Relaxed structures: P-3m1 CaMg2Bi2(0001) on C2/c Ta2O5(100)

4 cells of CaMg2Bi2(0001) on 3 of Ta2O5(100), with [11-20] along [010]; the film is strained by +2.2% and +0.8% in the plane and −0.9% along its normal. The learned potential PET-MAD placed the film on the substrate, for up to three pairs of terminations. DFT then relaxed up to 6 Å on each side of the interface, with the rest of the substrate held and the rest of the film rigid, and the same atoms of each slab alone.

The interface (24 Bi, 12 Ca, 24 Mg, 90 O and 36 Ta atoms), relaxed in r2SCAN+rVV10:
186
Lattice="4.8378 0 0 0 16.5326 0 0 0 53.76" pbc="T T F"
O 4.69 2.388 6.888
O 0.137 5.141 6.89
O 4.69 7.898 6.888
O 0.137 10.652 6.89
O 4.69 13.409 6.888
O 0.137 16.163 6.89
Ta 3.755 0.892 7.696
O 2.269 2.119 7.703
Ta 1.074 3.646 7.697
O 2.556 4.876 7.702
Ta 3.755 6.403 7.696
O 2.269 7.63 7.703
Ta 1.074 9.157 7.697
O 2.556 10.387 7.702
Ta 3.755 11.914 7.696
O 2.269 13.141 7.703
Ta 1.074 14.668 7.697
O 2.556 15.898 7.702
O 4.342 0.986 9.49
O 0.492 3.737 9.493
O 4.342 6.497 9.49
O 0.492 9.248 9.493
O 4.342 12.008 9.49
O 0.492 14.759 9.493
O 2.139 0.108 10.831
O 2.699 2.864 10.83
O 2.139 5.619 10.831
O 2.699 8.375 10.83
O 2.139 11.13 10.831
O 2.699 13.886 10.83
Ta 3.644 1.339 11.224
Ta 1.195 4.095 11.225
Ta 3.644 6.85 11.224
Ta 1.195 9.606 11.225
Ta 3.644 12.361 11.224
Ta 1.195 15.117 11.225
O 0.348 2.291 12.039
O 4.49 5.046 12.039
O 0.348 7.802 12.039
O 4.49 10.557 12.039
O 0.348 13.312 12.039
O 4.49 16.068 12.039
O 2.767 1.221 13.143
O 2.071 3.976 13.143
O 2.767 6.731 13.143
O 2.071 9.487 13.143
O 2.767 12.242 13.143
O 2.071 14.998 13.143
Ta 1.231 2.188 13.96
Ta 3.607 4.943 13.96
Ta 1.231 7.699 13.96
Ta 3.607 10.454 13.96
Ta 1.231 13.21 13.96
Ta 3.607 15.965 13.96
O 0.273 0.659 14.346
O 4.565 3.414 14.346
O 0.273 6.17 14.346
O 4.565 8.925 14.346
O 0.273 11.681 14.346
O 4.565 14.436 14.346
O 1.959 2.548 15.691
O 2.879 5.304 15.691
O 1.959 8.059 15.691
O 2.879 10.815 15.691
O 1.959 13.57 15.691
O 2.879 16.325 15.691
O 4.565 1.682 17.036
O 0.273 4.437 17.036
O 4.565 7.193 17.036
O 0.273 9.948 17.036
O 4.565 12.704 17.036
O 0.273 15.459 17.036
Ta 3.607 0.153 17.422
Ta 1.231 2.908 17.422
Ta 3.607 5.664 17.422
Ta 1.231 8.419 17.422
Ta 3.607 11.175 17.422
Ta 1.231 13.93 17.422
O 2.071 1.12 18.239
O 2.767 3.876 18.239
O 2.071 6.631 18.239
O 2.767 9.387 18.239
O 2.071 12.142 18.239
O 2.767 14.897 18.239
O 0.349 8.324 19.345
O 4.498 11.067 19.338
O 0.347 13.826 19.335
O 4.499 0.07 19.356
O 0.35 2.811 19.384
O 4.481 5.569 19.359
Ta 1.198 6.516 20.127
Ta 3.644 9.278 20.143
Ta 1.209 12.034 20.116
Ta 3.63 14.81 20.106
Ta 3.645 3.763 20.178
Ta 1.165 1.034 20.256
O 2.689 13.278 20.539
O 2.696 2.237 20.567
O 2.126 4.994 20.551
O 2.695 7.758 20.552
O 2.168 10.517 20.558
O 2.154 16.035 20.572
O 0.429 12.309 21.849
O 4.462 15.208 21.801
O 4.276 4.1 21.946
O 0.487 6.874 21.886
O 4.403 9.578 21.909
O 0.559 1.372 22.031
O 2.38 13.923 23.225
O 2.729 5.92 23.54
O 2.642 11.232 23.482
Ta 1.184 12.489 23.549
Ta 3.755 15.166 23.523
O 2.435 0.085 23.572
Ta 1.147 7.007 23.62
O 2.241 8.586 23.579
Ta 3.78 9.743 23.653
O 2.271 3.015 23.836
Ta 3.707 4.272 23.76
Ta 1.122 1.395 23.916
O 0.008 13.795 24.289
O 0.409 5.384 24.426
O 4.611 8.126 24.534
O 0.21 11.007 24.53
O 4.73 2.816 24.566
O 4.736 16.526 24.577
Mg 1.024 3.953 25.879
Mg 3.961 7.776 26.437
Mg 0.576 11.643 26.462
Mg 4.02 16.288 26.493
Bi 3.063 13.336 26.945
Bi 1.59 1.188 27.165
Bi 3.42 5.017 27.152
Bi 1.5 9.113 27.444
Ca 3.839 2.409 29.075
Ca 1.211 6.366 29.096
Ca 1.226 14.762 29.091
Ca 3.67 10.57 29.205
Bi 3.683 16.104 30.918
Bi 1.302 3.684 30.974
Bi 3.689 7.806 30.969
Bi 1.259 11.981 30.955
Mg 1.273 0.926 31.93
Mg 3.692 5.059 31.93
Mg 1.273 9.192 31.93
Mg 3.692 13.325 31.93
Mg 1.276 3.691 33.911
Mg 3.695 7.825 33.911
Mg 1.276 11.958 33.911
Mg 3.695 16.091 33.911
Bi 1.274 0.929 34.883
Bi 3.693 5.062 34.883
Bi 1.274 9.195 34.883
Bi 3.693 13.329 34.883
Ca 3.692 2.308 36.712
Ca 1.273 6.442 36.712
Ca 3.692 10.575 36.712
Ca 1.273 14.708 36.712
Bi 1.271 3.688 38.539
Bi 3.69 7.822 38.539
Bi 1.271 11.955 38.539
Bi 3.69 16.088 38.539
Mg 1.273 0.926 39.513
Mg 3.692 5.059 39.513
Mg 1.273 9.192 39.513
Mg 3.692 13.325 39.513
Mg 1.276 3.691 41.494
Mg 3.695 7.825 41.494
Mg 1.276 11.958 41.494
Mg 3.695 16.091 41.494
Bi 1.274 0.929 42.466
Bi 3.693 5.062 42.466
Bi 1.274 9.195 42.466
Bi 3.693 13.329 42.466
Ca 3.694 2.301 44.308
Ca 1.275 6.435 44.308
Ca 3.694 10.568 44.308
Ca 1.275 14.701 44.308
Bi 1.269 3.691 46.267
Bi 3.688 7.824 46.267
Bi 1.269 11.957 46.267
Bi 3.688 16.09 46.267
Mg 1.268 0.924 46.814
Mg 3.687 5.058 46.814
Mg 1.268 9.191 46.814
Mg 3.687 13.324 46.814

The strained slab of P-3m1 CaMg2Bi2(0001) alone (24 Bi, 12 Ca and 24 Mg atoms), relaxed in r2SCAN+rVV10:
60
Lattice="4.8378 0 0 0 16.5326 0 0 0 33.6" pbc="T T F"
Mg 1.3 3.703 6.66
Mg 3.721 7.836 6.66
Mg 1.3 11.969 6.66
Mg 3.72 16.102 6.66
Bi 1.301 0.935 7.247
Bi 3.719 5.069 7.247
Bi 1.302 9.202 7.247
Bi 3.719 13.335 7.247
Ca 3.72 2.321 9.216
Ca 1.303 6.453 9.216
Ca 3.719 10.586 9.216
Ca 1.303 14.72 9.216
Bi 1.301 3.697 11.034
Bi 3.72 7.831 11.034
Bi 1.3 11.964 11.034
Bi 3.72 16.097 11.034
Mg 1.3 0.932 12.018
Mg 3.719 5.065 12.018
Mg 1.3 9.198 12.018
Mg 3.719 13.331 12.018
Mg 1.304 3.697 13.998
Mg 3.723 7.83 13.998
Mg 1.304 11.963 13.998
Mg 3.723 16.097 13.998
Bi 1.302 0.935 14.971
Bi 3.721 5.068 14.971
Bi 1.302 9.201 14.971
Bi 3.721 13.334 14.971
Ca 3.72 2.314 16.799
Ca 1.301 6.447 16.799
Ca 3.72 10.581 16.799
Ca 1.301 14.714 16.799
Bi 1.299 3.694 18.627
Bi 3.718 7.827 18.627
Bi 1.299 11.961 18.627
Bi 3.718 16.094 18.627
Mg 1.3 0.932 19.601
Mg 3.719 5.065 19.601
Mg 1.3 9.198 19.601
Mg 3.719 13.331 19.601
Mg 1.304 3.697 21.581
Mg 3.723 7.83 21.581
Mg 1.304 11.963 21.581
Mg 3.723 16.097 21.581
Bi 1.302 0.935 22.553
Bi 3.721 5.068 22.553
Bi 1.302 9.201 22.553
Bi 3.721 13.334 22.553
Ca 3.722 2.307 24.395
Ca 1.303 6.44 24.395
Ca 3.722 10.573 24.395
Ca 1.303 14.707 24.395
Bi 1.297 3.697 26.354
Bi 3.716 7.83 26.354
Bi 1.297 11.963 26.354
Bi 3.716 16.096 26.354
Mg 1.296 0.93 26.901
Mg 3.715 5.063 26.901
Mg 1.296 9.197 26.901
Mg 3.715 13.33 26.901
